Relaxed structures: P63/mmc NiSb(0001) on Fm-3m Au(111)

4 cells of NiSb(0001) on 7 of Au(111), with [2-1-10] along [2-31]; the film is strained by −1.8% and −1.8% in the plane and +2.0% along its normal. The learned potential PET-MAD placed the film on the substrate, for up to three pairs of terminations. DFT then relaxed up to 6 Å on each side of the interface, with the rest of the substrate held and the rest of the film rigid, and the same atoms of each slab alone.

The interface (35 Au, 20 Ni and 20 Sb atoms), relaxed in r2SCAN+rVV10:
75
Lattice="-1.4537 7.5535 0 -5.8147 -5.0357 0 0 0 38.4" pbc="T T F"
Au -5.813 -3.36 7.694
Au -4.359 -0.842 7.694
Au -1.452 -0.842 7.694
Au -5.813 1.676 7.694
Au -2.906 1.676 7.694
Au -4.359 4.194 7.694
Au -1.452 4.194 7.694
Au -4.361 -2.522 10.122
Au -5.814 -0.004 10.122
Au -2.907 -0.004 10.122
Au -4.361 2.514 10.122
Au -1.454 2.514 10.122
Au -2.907 5.032 10.122
Au -1.453 7.55 10.122
Au -5.815 -1.679 12.493
Au -2.907 -1.679 12.493
Au -4.361 0.839 12.493
Au -1.454 0.839 12.493
Au -5.815 3.357 12.493
Au -2.907 3.357 12.493
Au -1.454 5.875 12.493
Au -5.848 -3.266 14.792
Au -1.542 -0.881 14.803
Au -5.744 1.69 14.795
Au -2.91 1.691 14.917
Au -4.38 4.226 14.884
Au -1.445 4.221 14.935
Au -4.371 -0.818 14.957
Au -0.059 0.014 16.903
Au -5.054 -2.35 17.403
Au -5.606 0.38 17.356
Au -4.629 3.084 17.388
Au -2.593 4.953 17.378
Au -2.868 -0.411 17.471
Au -1.978 2.195 17.488
Ni -3.178 -2.387 19.149
Ni -3.935 1.313 19.162
Ni -0.928 3.902 19.165
Ni -0.502 0.217 19.273
Sb -5.448 3.051 20.252
Sb -2.467 5.575 20.32
Sb -4.634 -0.728 20.371
Sb -1.831 1.898 20.428
Ni -3.215 -2.424 21.7
Ni -0.336 0.143 21.735
Ni -3.997 1.417 21.72
Ni -1.041 3.942 21.733
Sb -5.407 -2.802 22.995
Sb -2.519 -0.292 22.986
Sb -6.149 0.989 23.006
Sb -3.236 3.495 23.009
Ni -3.237 -2.38 24.301
Ni -0.33 0.138 24.301
Ni -3.964 1.397 24.301
Ni -1.056 3.915 24.301
Sb -4.691 -0.701 25.602
Sb -1.783 1.817 25.602
Sb -5.417 3.075 25.602
Sb -2.51 5.593 25.602
Ni -3.237 -2.38 26.867
Ni -0.329 0.138 26.867
Ni -3.964 1.397 26.867
Ni -1.056 3.915 26.867
Sb -5.416 -2.8 28.227
Sb -2.509 -0.282 28.227
Sb -6.143 0.977 28.227
Sb -3.235 3.495 28.227
Ni -3.235 -2.379 29.434
Ni -0.328 0.139 29.434
Ni -3.962 1.398 29.434
Ni -1.054 3.915 29.434
Sb -4.69 -0.703 30.713
Sb -1.782 1.815 30.713
Sb -5.416 3.074 30.713
Sb -2.509 5.592 30.713

The strained slab of P63/mmc NiSb(0001) alone (20 Ni and 20 Sb atoms), relaxed in r2SCAN+rVV10:
40
Lattice="-1.4537 7.5535 0 -5.8147 -5.0357 0 0 0 25.6" pbc="T T F"
Ni -3.257 -2.345 7.043
Ni -0.35 0.173 7.043
Ni -3.984 1.432 7.043
Ni -1.077 3.95 7.043
Sb -4.711 -0.667 8.048
Sb -1.804 1.85 8.048
Sb -5.438 3.109 8.048
Sb -2.531 5.627 8.048
Ni -3.259 -2.353 9.549
Ni -0.352 0.165 9.549
Ni -3.986 1.424 9.549
Ni -1.079 3.942 9.549
Sb -5.44 -2.772 10.77
Sb -2.533 -0.254 10.77
Sb -6.167 1.005 10.77
Sb -3.26 3.523 10.77
Ni -3.26 -2.355 12.092
Ni -0.353 0.163 12.092
Ni -3.987 1.422 12.092
Ni -1.08 3.939 12.092
Sb -4.714 -0.677 13.393
Sb -1.807 1.841 13.393
Sb -5.441 3.1 13.393
Sb -2.534 5.618 13.393
Ni -3.26 -2.355 14.658
Ni -0.353 0.163 14.658
Ni -3.987 1.422 14.658
Ni -1.08 3.939 14.658
Sb -5.439 -2.775 16.017
Sb -2.532 -0.257 16.017
Sb -6.166 1.002 16.017
Sb -3.259 3.519 16.017
Ni -3.259 -2.355 17.225
Ni -0.351 0.163 17.225
Ni -3.986 1.422 17.225
Ni -1.078 3.94 17.225
Sb -4.713 -0.678 18.504
Sb -1.806 1.84 18.504
Sb -5.44 3.099 18.504
Sb -2.533 5.617 18.504

The interface (35 Au, 20 Ni and 20 Sb atoms), relaxed in r2SCAN+rVV10:
75
Lattice="-1.4537 7.5535 0 -5.8147 -5.0357 0 0 0 38.4" pbc="T T F"
Au -5.813 -3.36 7.451
Au -4.359 -0.842 7.451
Au -1.452 -0.842 7.451
Au -5.813 1.676 7.451
Au -2.906 1.676 7.451
Au -4.359 4.194 7.451
Au -1.452 4.194 7.451
Au -4.361 -2.522 9.879
Au -5.814 -0.004 9.879
Au -2.907 -0.004 9.879
Au -4.361 2.514 9.879
Au -1.454 2.514 9.879
Au -2.907 5.032 9.879
Au -1.453 7.55 9.879
Au -5.815 -1.679 12.25
Au -2.907 -1.679 12.25
Au -4.361 0.839 12.25
Au -1.454 0.839 12.25
Au -5.815 3.357 12.25
Au -2.907 3.357 12.25
Au -1.454 5.875 12.25
Au -5.827 -3.321 14.598
Au -4.369 -0.834 14.612
Au -1.437 -0.831 14.603
Au -5.819 1.683 14.614
Au -2.902 1.654 14.601
Au -4.381 4.195 14.603
Au -1.495 4.19 14.613
Au -5.862 -0.011 16.944
Au -5.798 -4.992 16.971
Au -4.399 -2.496 17.017
Au -2.894 -0.029 17
Au -4.37 2.487 16.966
Au -1.507 2.509 17.049
Au -2.941 5.034 16.989
Sb -5.482 -3.945 19.507
Sb -2.548 -1.472 19.46
Sb -3.335 2.314 19.509
Sb -6.198 -0.178 19.584
Ni -3.996 0.211 20.81
Ni -1.143 2.745 20.794
Ni -4.762 4.024 20.801
Ni -1.853 6.538 20.813
Sb -4.765 -1.866 22.073
Sb -1.842 0.65 22.082
Sb -5.476 1.91 22.062
Sb -2.585 4.43 22.072
Ni -4.035 0.231 23.399
Ni -1.126 2.752 23.4
Ni -4.763 4.005 23.398
Ni -1.844 6.522 23.401
Sb -5.486 -3.966 24.696
Sb -2.578 -1.449 24.696
Sb -6.213 -0.19 24.696
Sb -3.305 2.328 24.696
Ni -4.032 0.23 25.997
Ni -1.125 2.748 25.997
Ni -4.759 4.007 25.997
Ni -1.851 6.525 25.997
Sb -4.758 -1.868 27.289
Sb -1.851 0.65 27.289
Sb -5.485 1.909 27.289
Sb -2.578 4.427 27.289
Ni -4.032 0.231 28.535
Ni -1.124 2.749 28.535
Ni -4.759 4.008 28.535
Ni -1.851 6.525 28.535
Sb -5.486 -3.969 29.993
Sb -2.579 -1.451 29.993
Sb -6.213 -0.192 29.993
Sb -3.306 2.325 29.993
Ni -4.033 0.226 30.994
Ni -1.125 2.744 30.994
Ni -4.76 4.003 30.994
Ni -1.852 6.521 30.994

The strained slab of P63/mmc NiSb(0001) alone (20 Ni and 20 Sb atoms), relaxed in r2SCAN+rVV10:
40
Lattice="-1.4537 7.5535 0 -5.8147 -5.0357 0 0 0 25.6" pbc="T T F"
Sb -5.515 -3.98 7.014
Sb -2.607 -1.462 7.014
Sb -6.242 -0.203 7.014
Sb -3.334 2.315 7.014
Ni -4.061 0.218 8.347
Ni -1.153 2.736 8.347
Ni -4.787 3.995 8.347
Ni -1.88 6.512 8.347
Sb -4.787 -1.881 9.519
Sb -1.88 0.637 9.519
Sb -5.514 1.896 9.519
Sb -2.607 4.414 9.519
Ni -4.061 0.215 10.935
Ni -1.154 2.733 10.935
Ni -4.788 3.992 10.935
Ni -1.881 6.509 10.935
Sb -5.515 -3.981 12.207
Sb -2.608 -1.463 12.207
Sb -6.242 -0.204 12.207
Sb -3.334 2.314 12.207
Ni -4.061 0.216 13.508
Ni -1.154 2.733 13.508
Ni -4.788 3.992 13.508
Ni -1.881 6.51 13.508
Sb -4.788 -1.882 14.799
Sb -1.88 0.636 14.799
Sb -5.514 1.895 14.799
Sb -2.607 4.412 14.799
Ni -4.061 0.216 16.046
Ni -1.154 2.734 16.046
Ni -4.788 3.993 16.046
Ni -1.88 6.511 16.046
Sb -5.516 -3.984 17.504
Sb -2.608 -1.466 17.504
Sb -6.243 -0.207 17.504
Sb -3.335 2.311 17.504
Ni -4.062 0.212 18.505
Ni -1.155 2.729 18.505
Ni -4.789 3.988 18.505
Ni -1.881 6.506 18.505
